Relaxed structures: Aea2 Si2CN4(100) on R-3c GaF3(10-14)

2 cells of Si2CN4(100) on 2 of GaF3(10-14), with [001] along [1-210]; the film is strained by +1.9% and −0.1% in the plane and −0.9% along its normal. The learned potential PET-MAD placed the film on the substrate, for up to three pairs of terminations. DFT then relaxed up to 6 Å on each side of the interface, with the rest of the substrate held and the rest of the film rigid, and the same atoms of each slab alone.

The interface (14 C, 84 F, 28 Ga, 56 N and 28 Si atoms), relaxed in r2SCAN+rVV10:
210
Lattice="4.8291 0 0 0 14.2005 0 0 0 50.4" pbc="T T F"
F 0.884 5.488 6.921
F 0.884 12.588 6.921
F 3.912 1.962 6.956
F 3.912 9.062 6.956
Ga 4.777 1.603 8.41
Ga 0.054 5.149 8.4
Ga 4.777 8.704 8.41
Ga 0.054 12.249 8.4
F 0.667 3.361 8.508
F 4.177 6.912 8.506
F 0.667 10.461 8.508
F 4.177 14.012 8.506
F 1.535 1.047 9.246
F 3.299 4.604 9.247
F 1.535 8.147 9.246
F 3.299 11.704 9.247
F 3.895 1.953 10.029
F 0.94 5.499 10.017
F 3.895 9.053 10.029
F 0.94 12.599 10.017
Ga 2.387 1.333 10.943
Ga 2.441 4.882 10.944
Ga 2.387 8.433 10.943
Ga 2.441 11.982 10.944
F 1.767 3.12 10.967
F 3.059 6.669 10.969
F 1.767 10.22 10.967
F 3.059 13.769 10.969
F 0.863 0.761 11.873
F 3.971 4.313 11.868
F 0.863 7.862 11.873
F 3.971 11.413 11.868
F 3.293 1.643 12.587
F 1.536 5.193 12.587
F 3.293 8.743 12.587
F 1.536 12.293 12.587
Ga 0 1.063 13.529
F 0.657 2.838 13.529
Ga 0 4.613 13.529
F 4.172 6.388 13.529
Ga 0 8.163 13.529
F 0.657 9.938 13.529
Ga 0 11.713 13.529
F 4.172 13.488 13.529
F 1.536 0.483 14.471
F 3.293 4.033 14.471
F 1.536 7.583 14.471
F 3.293 11.133 14.471
F 3.951 1.377 15.176
F 0.879 4.927 15.176
F 3.95 8.477 15.176
F 0.879 12.027 15.176
Ga 2.415 0.797 16.118
F 1.757 2.572 16.118
Ga 2.415 4.347 16.118
F 3.072 6.122 16.118
Ga 2.415 7.897 16.118
F 1.757 9.672 16.118
Ga 2.415 11.447 16.118
F 3.072 13.222 16.118
F 0.879 0.217 17.06
F 3.951 3.767 17.06
F 0.879 7.317 17.06
F 3.95 10.867 17.06
F 3.293 1.111 17.765
F 1.536 4.661 17.765
F 3.293 8.211 17.765
F 1.536 11.762 17.765
Ga 0 0.531 18.707
F 0.657 2.306 18.707
Ga 0 4.081 18.707
F 4.172 5.856 18.707
Ga 0 7.632 18.707
F 0.657 9.407 18.707
Ga 0 11.182 18.707
F 4.172 12.957 18.707
F 3.272 3.546 19.636
F 3.268 10.613 19.568
F 1.533 -0.001 19.746
F 1.467 7.004 19.684
F 3.854 7.897 20.33
F 0.883 11.547 20.326
F 4.018 0.88 20.355
F 0.848 4.372 20.366
F 1.706 9.154 21.171
Ga 2.413 10.901 21.207
F 1.843 2.041 21.326
Ga 2.39 3.842 21.282
F 2.977 5.622 21.343
Ga 2.277 7.378 21.344
F 3.126 12.669 21.298
Ga 2.58 0.286 21.351
F 4.009 10.315 22.025
F 3.941 3.231 22.16
F 0.761 6.957 22.399
F 1.253 13.917 22.499
F 3.692 0.581 22.933
F 1.582 11.019 22.867
F 1.537 4.216 22.969
F 3.16 7.803 22.954
Ga 4.765 10.616 23.691
F 0.981 1.959 23.807
Ga 4.801 3.561 23.756
F 4.13 5.323 23.844
Ga 0.359 0.179 24.07
Ga 4.467 7.189 24.123
F 0.56 8.896 24.139
F 0.042 12.431 24.053
F 3.33 10.394 24.677
F 1.358 6.499 24.831
F 3.806 3.021 25.089
F 3.045 13.598 25.094
N 0.581 0.138 25.924
N 3.617 7.237 25.85
Si 2.12 6.571 26.297
Si 3.943 13.633 26.433
N 2.053 4.958 26.769
C 1.727 3.795 26.881
N 1.363 2.655 27.015
C 4.097 10.889 27.116
N 3.993 12.092 27.081
Si 1.48 0.951 27.16
Si 4.328 8.014 27.189
N 4.208 9.7 27.223
N 1.159 7.593 27.308
N 3.124 0.535 27.423
N 3.482 7.463 28.624
N 0.78 0.416 28.662
Si 3.957 0.843 28.91
Si 1.834 7.92 28.873
N 1.671 9.543 29.347
N 3.751 2.45 29.4
C 1.554 10.747 29.404
C 3.872 3.65 29.451
N 3.944 4.849 29.519
N 1.394 11.942 29.467
Si 1.617 13.6 29.822
Si 4.166 6.49 29.863
N 1.005 6.884 30.002
N 3.285 13.958 30.044
N 3.357 6.864 31.366
N 0.942 13.965 31.366
Si 1.684 6.48 31.531
Si 4.099 13.58 31.531
N 1.444 4.822 31.866
N 3.859 11.922 31.866
C 1.471 3.63 32.04
C 3.885 10.73 32.04
N 1.438 2.441 32.213
N 3.853 9.541 32.213
Si 1.684 0.786 32.549
Si 4.099 7.887 32.549
N 3.357 0.404 32.713
N 0.943 7.505 32.713
N 0.939 0.4 34.063
N 3.354 7.5 34.063
Si 4.096 0.788 34.231
Si 1.682 7.888 34.231
N 3.845 2.443 34.57
N 1.43 9.543 34.57
C 3.872 3.631 34.747
C 1.457 10.731 34.747
N 3.849 4.821 34.922
N 1.434 11.921 34.922
Si 4.096 6.479 35.248
Si 1.682 13.579 35.248
N 0.94 6.865 35.416
N 3.355 13.965 35.416
N 3.357 6.864 36.765
N 0.942 13.965 36.765
Si 1.684 6.48 36.931
Si 4.099 13.58 36.931
N 1.444 4.822 37.265
N 3.859 11.922 37.265
C 1.471 3.63 37.439
C 3.885 10.73 37.439
N 1.438 2.441 37.613
N 3.853 9.541 37.613
Si 1.684 0.786 37.949
Si 4.099 7.887 37.949
N 3.357 0.404 38.112
N 0.943 7.505 38.112
N 0.936 0.384 39.456
N 3.35 7.484 39.456
Si 4.097 0.777 39.631
Si 1.682 7.878 39.631
N 3.857 2.434 40.007
N 1.443 9.534 40.007
C 3.883 3.627 40.193
C 1.469 10.727 40.193
N 3.853 4.819 40.394
N 1.439 11.919 40.394
Si 4.094 6.483 40.664
Si 1.68 13.584 40.664
N 0.94 6.867 40.816
N 3.355 13.967 40.816
N 3.345 7.027 42.157
N 0.93 14.127 42.157
Si 1.663 6.711 42.425
Si 4.077 13.811 42.425
N 1.534 5.031 42.842
N 3.948 12.131 42.842
Si 1.904 1.094 42.934
N 1.265 2.632 42.919
C 1.451 3.845 42.888
Si 4.319 8.195 42.934
N 3.68 9.732 42.919
C 3.866 10.945 42.888
N 3.366 0.69 43.478
N 0.951 7.79 43.478

The strained slab of Aea2 Si2CN4(100) alone (14 C, 56 N and 28 Si atoms), relaxed in r2SCAN+rVV10:
98
Lattice="4.8291 0 0 0 14.2005 0 0 0 30.72" pbc="T T F"
N 3.388 6.593 6.608
N 0.974 13.693 6.608
N 1.325 4.615 7.112
Si 1.931 6.157 7.137
N 3.739 11.715 7.112
Si 4.345 13.258 7.137
C 1.472 3.402 7.194
C 3.887 10.502 7.195
N 1.552 2.214 7.275
N 3.967 9.314 7.276
Si 1.69 0.538 7.686
Si 4.105 7.638 7.686
N 3.373 0.204 7.954
N 0.958 7.305 7.954
N 0.967 0.368 9.291
N 3.381 7.468 9.291
Si 4.121 0.747 9.445
Si 1.706 7.848 9.445
N 3.859 2.408 9.724
N 1.445 9.508 9.724
C 3.897 3.603 9.916
C 1.482 10.703 9.916
N 3.881 4.799 10.097
N 1.466 11.899 10.097
Si 4.121 6.455 10.475
Si 1.706 13.555 10.475
N 0.963 6.845 10.651
N 3.377 13.945 10.651
N 3.38 6.828 11.994
N 0.965 13.928 11.994
Si 1.707 6.443 12.159
Si 4.122 13.543 12.159
N 1.467 4.785 12.493
N 3.882 11.886 12.493
C 1.494 3.593 12.668
C 3.908 10.693 12.668
N 1.461 2.404 12.841
N 3.876 9.505 12.841
Si 1.707 0.75 13.177
Si 4.122 7.85 13.177
N 3.38 0.368 13.341
N 0.966 7.468 13.341
N 0.962 0.363 14.691
N 3.377 7.463 14.691
Si 4.119 0.751 14.86
Si 1.704 7.851 14.86
N 3.868 2.406 15.198
N 1.453 9.506 15.198
C 3.895 3.594 15.375
C 1.48 10.694 15.375
N 3.872 4.784 15.55
N 1.457 11.884 15.55
Si 4.119 6.442 15.876
Si 1.705 13.543 15.876
N 0.963 6.828 16.044
N 3.377 13.928 16.044
N 3.38 6.828 17.393
N 0.965 13.928 17.393
Si 1.707 6.443 17.559
Si 4.122 13.543 17.559
N 1.467 4.785 17.893
N 3.882 11.886 17.893
C 1.494 3.593 18.067
C 3.908 10.693 18.067
N 1.461 2.404 18.241
N 3.876 9.505 18.241
Si 1.707 0.75 18.577
Si 4.122 7.85 18.577
N 3.38 0.368 18.74
N 0.966 7.468 18.74
N 0.959 0.347 20.084
N 3.373 7.448 20.084
Si 4.12 0.741 20.259
Si 1.705 7.841 20.259
N 3.88 2.397 20.635
N 1.465 9.498 20.635
C 3.906 3.59 20.821
C 1.492 10.691 20.821
N 3.876 4.782 21.022
N 1.462 11.882 21.022
Si 4.117 6.447 21.292
Si 1.702 13.547 21.292
N 0.963 6.83 21.444
N 3.378 13.93 21.444
N 3.368 6.99 22.785
N 0.953 14.09 22.785
Si 1.685 6.674 23.053
Si 4.1 13.775 23.053
N 1.288 2.595 23.547
C 1.474 3.808 23.516
N 1.557 4.994 23.47
N 3.702 9.695 23.547
C 3.889 10.908 23.516
N 3.971 12.095 23.47
Si 1.927 1.058 23.562
Si 4.341 8.158 23.562
N 3.389 0.653 24.106
N 0.974 7.753 24.106
